Relaxed structures: MgSc3N

In MgSc3N, every Mg atom was replaced by Ca, Fe, Co or Cd. Each began in the structure of MgSc3N, and the atoms and the lattice relaxed within its symmetry.

MgSc3N (Pm-3m), relaxed in SCAN (VASP):
{"group": "Pm-3m", "cell": {"a": 4.507}, "sites": [["Mg", "1a", 0, 0, 0], ["N", "1b", 0.5, 0.5, 0.5], ["Sc", "3c", 0, 0.5, 0.5]]}

MgSc3N (Pm-3m), relaxed in HSE06 (our DFT code):
{"group": "Pm-3m", "cell": {"a": 4.507}, "sites": [["Mg", "1a", 0, 0, 0], ["N", "1b", 0.5, 0.5, 0.5], ["Sc", "3c", 0, 0.5, 0.5]]}

CaSc3N (Pm-3m), relaxed in PBEsol (our DFT code):
{"group": "Pm-3m", "cell": {"a": 4.616}, "sites": [["Ca", "1a", 0, 0, 0], ["N", "1b", 0.5, 0.5, 0.5], ["Sc", "3c", 0, 0.5, 0.5]]}

CaSc3N (Pm-3m), relaxed in LDA (Quantum ESPRESSO):
{"group": "Pm-3m", "cell": {"a": 4.551}, "sites": [["Ca", "1a", 0, 0, 0], ["N", "1b", 0.5, 0.5, 0.5], ["Sc", "3c", 0, 0.5, 0.5]]}

CaSc3N (Pm-3m), relaxed in SCAN (VASP):
{"group": "Pm-3m", "cell": {"a": 4.688}, "sites": [["Ca", "1a", 0, 0, 0], ["N", "1b", 0.5, 0.5, 0.5], ["Sc", "3c", 0, 0.5, 0.5]]}

CaSc3N (Pm-3m), relaxed in HSE06 (our DFT code):
{"group": "Pm-3m", "cell": {"a": 4.688}, "sites": [["Ca", "1a", 0, 0, 0], ["N", "1b", 0.5, 0.5, 0.5], ["Sc", "3c", 0, 0.5, 0.5]]}

FeSc3N (Pm-3m), spin-polarized, unstable to distortion according to a learned potential, relaxed in LDA (Quantum ESPRESSO):
{"group": "Pm-3m", "cell": {"a": 4.257}, "sites": [["Fe", "1a", 0, 0, 0], ["N", "1b", 0.5, 0.5, 0.5], ["Sc", "3c", 0, 0.5, 0.5]]}

FeSc3N (Pm-3m), spin-polarized, unstable to distortion according to a learned potential, relaxed in SCAN (VASP):
{"group": "Pm-3m", "cell": {"a": 4.375}, "sites": [["Fe", "1a", 0, 0, 0], ["N", "1b", 0.5, 0.5, 0.5], ["Sc", "3c", 0, 0.5, 0.5]]}

CoSc3N (Pm-3m), spin-polarized, unstable to distortion according to a learned potential, relaxed in PBEsol (our DFT code):
{"group": "Pm-3m", "cell": {"a": 4.284}, "sites": [["Co", "1a", 0, 0, 0], ["N", "1b", 0.5, 0.5, 0.5], ["Sc", "3c", 0, 0.5, 0.5]]}

CoSc3N (Pm-3m), spin-polarized, unstable to distortion according to a learned potential, relaxed in LDA (Quantum ESPRESSO):
{"group": "Pm-3m", "cell": {"a": 4.235}, "sites": [["Co", "1a", 0, 0, 0], ["N", "1b", 0.5, 0.5, 0.5], ["Sc", "3c", 0, 0.5, 0.5]]}

CoSc3N (Pm-3m), spin-polarized, unstable to distortion according to a learned potential, relaxed in SCAN (VASP) (doubtful):
{"group": "Pm-3m", "cell": {"a": 4.366}, "sites": [["Co", "1a", 0, 0, 0], ["N", "1b", 0.5, 0.5, 0.5], ["Sc", "3c", 0, 0.5, 0.5]]}

CoSc3N (Pm-3m), spin-polarized, unstable to distortion according to a learned potential, relaxed in HSE06 (our DFT code):
{"group": "Pm-3m", "cell": {"a": 4.388}, "sites": [["Co", "1a", 0, 0, 0], ["N", "1b", 0.5, 0.5, 0.5], ["Sc", "3c", 0, 0.5, 0.5]]}

CdSc3N (Pm-3m), relaxed in r2SCAN (our DFT code):
{"group": "Pm-3m", "cell": {"a": 4.454}, "sites": [["Cd", "1a", 0, 0, 0], ["N", "1b", 0.5, 0.5, 0.5], ["Sc", "3c", 0, 0.5, 0.5]]}

CdSc3N (Pm-3m), relaxed in LDA (Quantum ESPRESSO):
{"group": "Pm-3m", "cell": {"a": 4.369}, "sites": [["Cd", "1a", 0, 0, 0], ["N", "1b", 0.5, 0.5, 0.5], ["Sc", "3c", 0, 0.5, 0.5]]}

CdSc3N (Pm-3m), relaxed in SCAN (VASP):
{"group": "Pm-3m", "cell": {"a": 4.448}, "sites": [["Cd", "1a", 0, 0, 0], ["N", "1b", 0.5, 0.5, 0.5], ["Sc", "3c", 0, 0.5, 0.5]]}

CdSc3N (Pm-3m), relaxed in HSE06 (our DFT code):
{"group": "Pm-3m", "cell": {"a": 4.454}, "sites": [["Cd", "1a", 0, 0, 0], ["N", "1b", 0.5, 0.5, 0.5], ["Sc", "3c", 0, 0.5, 0.5]]}

CdSc3N (Pm-3m), held on the lattice of MgSc3N, relaxed in r2SCAN (our DFT code):
{"group": "Pm-3m", "cell": {"a": 4.512}, "sites": [["Cd", "1a", 0, 0, 0], ["N", "1b", 0.5, 0.5, 0.5], ["Sc", "3c", 0, 0.5, 0.5]]}

CdSc3N (Pm-3m), held on the lattice of MgSc3N, relaxed in PBEsol (our DFT code):
{"group": "Pm-3m", "cell": {"a": 4.474}, "sites": [["Cd", "1a", 0, 0, 0], ["N", "1b", 0.5, 0.5, 0.5], ["Sc", "3c", 0, 0.5, 0.5]]}

CdSc3N (Pm-3m), held on the lattice of MgSc3N, relaxed in LDA (Quantum ESPRESSO):
{"group": "Pm-3m", "cell": {"a": 4.423}, "sites": [["Cd", "1a", 0, 0, 0], ["N", "1b", 0.5, 0.5, 0.5], ["Sc", "3c", 0, 0.5, 0.5]]}

CdSc3N (Pm-3m), held on the lattice of MgSc3N, relaxed in SCAN (VASP):
{"group": "Pm-3m", "cell": {"a": 4.507}, "sites": [["Cd", "1a", 0, 0, 0], ["N", "1b", 0.5, 0.5, 0.5], ["Sc", "3c", 0, 0.5, 0.5]]}

CdSc3N (Pm-3m), held on the lattice of MgSc3N, relaxed in HSE06 (our DFT code):
{"group": "Pm-3m", "cell": {"a": 4.507}, "sites": [["Cd", "1a", 0, 0, 0], ["N", "1b", 0.5, 0.5, 0.5], ["Sc", "3c", 0, 0.5, 0.5]]}
